Relaxed crystal structures

GdAuSi (P63/mmc), relaxed in r2SCAN:
{"group": "P6_3/mmc", "cell": {"a": 4.254, "c": 8.121}, "sites": [["Gd", "2a", 0, 0, 0], ["Au", "2c", "1/3", "2/3", 0.25], ["Si", "2d", "1/3", "2/3", 0.75]]}

GdPtAs (P63mc), relaxed in r2SCAN:
{"group": "P6_3mc", "cell": {"a": 4.283, "c": 7.803}, "sites": [["Gd", "2a", 0, 0, 0], ["Pt", "2b", "1/3", "2/3", 0.2633], ["As", "2b", "1/3", "2/3", 0.7389]]}
